Relaxed point defects in MoSe2 (P63/mmc)

Each is one defect in a periodic cell, named by the atoms that it adds and removes. Nearby atoms may have rearranged, and its site needn't be the most stable one. Unless it was free, the lattice is the bulk crystal's, which may come from another functional.

As in place of one Se atom (AsMo18Se35, charge +1), relaxed in r2SCAN+rVV10:
54
Lattice="9.9276 0 0 4.9638 8.5976 0 0 0 13.2232" pbc="T T T"
Se 3.318 1.909 1.549
Se 9.936 7.645 1.546
Se 6.629 1.911 1.552
As 9.934 1.913 1.558
Se 4.972 4.781 1.56
Se 8.284 4.784 1.556
Se 11.587 4.784 1.55
Se 6.63 7.646 1.555
Se 13.244 7.648 1.553
Mo 4.965 2.856 3.193
Mo 8.276 2.867 3.185
Mo 11.577 2.86 3.177
Mo 6.621 5.73 3.2
Mo 9.934 5.74 3.191
Mo 13.232 5.733 3.196
Mo 4.969 8.593 3.186
Mo 8.285 8.594 3.19
Mo 11.579 8.593 3.189
Se 9.932 1.912 4.844
Se 3.313 1.907 4.851
Se 6.624 1.908 4.852
Se 4.969 4.778 4.853
Se 8.287 4.785 4.855
Se 11.582 4.781 4.852
Se 6.633 7.648 4.855
Se 9.937 7.647 4.857
Se 13.239 7.647 4.853
Se 1.65 0.949 8.34
Se 4.959 0.946 8.342
Se 8.267 0.948 8.341
Se 3.302 3.814 8.335
Se 6.615 3.814 8.335
Se 9.923 3.814 8.338
Se 4.959 6.682 8.335
Se 8.271 6.682 8.34
Se 11.576 6.682 8.34
Mo 3.306 0 10.007
Mo 9.926 0 10.004
Mo 4.963 2.868 9.999
Mo 8.273 2.863 10.003
Mo 11.578 2.863 10.003
Mo 3.31 5.729 9.998
Mo 6.616 5.73 9.997
Mo 9.927 5.727 10.005
Mo 11.582 8.597 10.009
Se 4.957 0.956 11.646
Se 3.304 3.818 11.644
Se 6.612 3.819 11.645
Se 4.958 6.68 11.644
Se 8.264 6.68 11.644
Se 11.579 6.679 11.645
Se 1.641 0.955 11.652
Se 8.274 0.955 11.653
Se 9.921 3.81 11.652

One interstitial H atom (HMo18Se36, charge +1), loosely relaxed in r2SCAN+rVV10:
55
Lattice="9.9276 0 0 4.9638 8.5976 0 0 0 13.2232" pbc="T T T"
Se 3.355 1.986 1.609
Se 6.635 1.966 1.632
Se 9.917 1.984 1.612
Se 4.98 4.836 1.631
Se 8.286 4.833 1.629
Se 11.597 4.832 1.633
Se 6.635 7.67 1.612
Se 9.941 7.7 1.633
Se 13.255 7.701 1.632
Mo 3.325 0.062 3.292
Mo 6.634 0.053 3.292
Mo 9.939 0.054 3.292
H 1.642 0.986 3.292
Mo 4.984 2.924 3.292
Mo 8.279 2.924 3.292
Mo 11.603 2.916 3.292
Mo 6.631 5.777 3.292
Mo 9.932 5.781 3.292
Mo 13.253 5.788 3.292
Se 3.356 1.985 4.975
Se 6.636 1.965 4.952
Se 9.918 1.983 4.972
Se 4.98 4.834 4.952
Se 8.286 4.831 4.955
Se 11.598 4.83 4.95
Se 6.636 7.668 4.972
Se 9.942 7.698 4.951
Se 13.255 7.699 4.952
Se 1.603 0.942 8.249
Se 4.912 0.941 8.249
Se 8.221 0.941 8.25
Se 3.257 3.807 8.249
Se 6.566 3.807 8.249
Se 9.876 3.808 8.25
Se 4.912 6.673 8.249
Se 8.221 6.673 8.25
Se 11.53 6.673 8.248
Mo 4.915 2.855 9.904
Mo 8.224 2.855 9.904
Mo 11.534 2.855 9.904
Mo 6.57 5.72 9.904
Mo 9.879 5.721 9.904
Mo 13.188 5.721 9.904
Mo 8.224 8.587 9.904
Mo 11.534 8.586 9.904
Mo 14.843 8.587 9.904
Se 1.603 0.941 11.559
Se 4.912 0.94 11.558
Se 8.222 0.94 11.558
Se 3.258 3.806 11.558
Se 6.567 3.806 11.559
Se 9.876 3.807 11.558
Se 4.912 6.672 11.558
Se 8.222 6.672 11.558
Se 11.531 6.672 11.559

One interstitial H atom (HMo18Se36, charge -1), loosely relaxed in r2SCAN+rVV10:
55
Lattice="9.9276 0 0 4.9638 8.5976 0 0 0 13.2232" pbc="T T T"
Se 11.609 4.891 1.523
Se 3.285 1.936 1.648
Se 6.646 1.933 1.627
Se 10.005 1.936 1.65
Se 4.971 4.765 1.636
Se 8.312 4.767 1.632
Se 6.645 7.56 1.591
Se 9.956 7.67 1.636
Se 13.267 7.675 1.627
Mo 6.653 0.032 3.289
H 1.645 0.785 3.296
Mo 4.976 2.861 3.29
Mo 8.307 2.866 3.288
Mo 11.604 3.156 3.287
Mo 6.635 5.704 3.288
Mo 9.997 5.744 3.287
Mo 13.214 5.759 3.288
Mo 5.024 8.542 3.289
Mo 8.25 8.558 3.288
Se 3.283 1.935 4.931
Se 10.008 1.938 4.928
Se 4.972 4.766 4.943
Se 8.315 4.768 4.942
Se 9.956 7.669 4.942
Se 6.648 1.935 4.952
Se 6.647 7.559 4.986
Se 13.269 7.675 4.951
Se 11.61 4.895 5.05
Se 1.626 0.938 8.243
Se 4.935 0.942 8.242
Se 8.242 0.943 8.24
Se 3.278 3.806 8.241
Se 6.588 3.804 8.241
Se 9.899 3.802 8.241
Se 4.936 6.671 8.247
Se 8.245 6.669 8.246
Se 11.551 6.671 8.242
Mo 4.94 2.854 9.902
Mo 8.243 2.853 9.901
Mo 11.557 2.85 9.901
Mo 6.594 5.71 9.902
Mo 9.907 5.716 9.902
Mo 13.205 5.72 9.9
Mo 8.248 8.587 9.901
Mo 11.556 8.584 9.899
Mo 14.865 8.59 9.901
Se 1.627 0.938 11.559
Se 4.937 0.942 11.558
Se 8.243 0.942 11.559
Se 3.278 3.806 11.56
Se 6.59 3.805 11.563
Se 9.901 3.803 11.56
Se 4.936 6.672 11.554
Se 8.247 6.67 11.556
Se 11.554 6.676 11.558

One interstitial H atom (HMo18Se36, atomic moments summing to 0.9 μB), loosely relaxed in r2SCAN+rVV10:
55
Lattice="9.9276 0 0 4.9638 8.5976 0 0 0 13.2232" pbc="T T T"
Se 3.331 1.975 1.624
Se 6.639 1.967 1.64
Se 9.946 1.976 1.625
Se 4.979 4.823 1.636
Se 8.304 4.823 1.632
Se 11.609 4.882 1.602
Se 6.642 7.639 1.606
Se 9.951 7.704 1.632
Se 13.27 7.712 1.629
Mo 0.041 0.017 3.292
Mo 3.312 0.012 3.292
Mo 6.647 0.047 3.292
H 1.673 0.97 3.292
Mo 4.977 2.921 3.292
Mo 8.295 2.924 3.292
Mo 11.597 3.035 3.291
Mo 6.641 5.756 3.292
Mo 9.954 5.793 3.291
Mo 13.256 5.806 3.291
Se 6.64 1.966 4.944
Se 4.979 4.823 4.947
Se 3.331 1.974 4.959
Se 9.947 1.975 4.959
Se 8.305 4.823 4.951
Se 11.609 4.882 4.981
Se 6.642 7.638 4.977
Se 9.952 7.702 4.951
Se 13.271 7.71 4.955
Se 1.594 0.941 8.248
Se 4.903 0.942 8.248
Se 8.212 0.942 8.248
Se 3.248 3.806 8.248
Se 6.557 3.807 8.248
Se 9.867 3.806 8.248
Se 4.903 6.673 8.25
Se 8.214 6.673 8.249
Se 11.521 6.674 8.249
Mo 4.906 2.854 9.904
Mo 8.215 2.855 9.905
Mo 11.525 2.853 9.904
Mo 6.561 5.72 9.904
Mo 9.872 5.72 9.904
Mo 13.178 5.72 9.904
Mo 8.216 8.587 9.905
Mo 11.524 8.587 9.904
Mo 14.834 8.587 9.904
Se 1.594 0.94 11.561
Se 4.904 0.941 11.56
Se 8.212 0.941 11.56
Se 3.248 3.806 11.56
Se 6.558 3.806 11.561
Se 9.868 3.805 11.56
Se 4.903 6.672 11.559
Se 8.214 6.672 11.559
Se 11.523 6.674 11.559
